Relaxed structures: Fm-3m Ni(100) on Pca21 ZrO2(100)

4 cells of Ni(100) on 1 of ZrO2(100), with [01-1] along [010]; the film is strained by +3.7% and +3.2% in the plane and −3.8% along its normal. The learned potential PET-MAD placed the film on the substrate, for up to three pairs of terminations. DFT then relaxed up to 6 Å on each side of the interface, with the rest of the substrate held and the rest of the film rigid, and the same atoms of each slab alone.

The strained slab of Fm-3m Ni(100) alone (Ni28), relaxed in r2SCAN+rVV10:
28
Lattice="5.0641 0 0 0 5.0854 0 0 0 23.04" pbc="T T F"
Ni 1.292 1.14 6.579
Ni 3.824 1.14 6.579
Ni 1.292 3.683 6.579
Ni 3.824 3.683 6.579
Ni 0.026 2.412 8.167
Ni 2.558 2.412 8.167
Ni 0.026 4.955 8.167
Ni 2.558 4.955 8.167
Ni 1.292 1.14 9.855
Ni 3.824 1.14 9.855
Ni 1.292 3.683 9.855
Ni 3.824 3.683 9.855
Ni 0.026 2.412 11.52
Ni 2.558 2.412 11.52
Ni 0.026 4.955 11.52
Ni 2.558 4.955 11.52
Ni 1.292 1.14 13.189
Ni 3.824 1.14 13.189
Ni 1.292 3.683 13.189
Ni 3.824 3.683 13.189
Ni 0.026 2.412 14.858
Ni 2.558 2.412 14.858
Ni 0.026 4.955 14.858
Ni 2.558 4.955 14.858
Ni 1.292 1.14 16.526
Ni 3.824 1.14 16.526
Ni 1.292 3.683 16.526
Ni 3.824 3.683 16.526
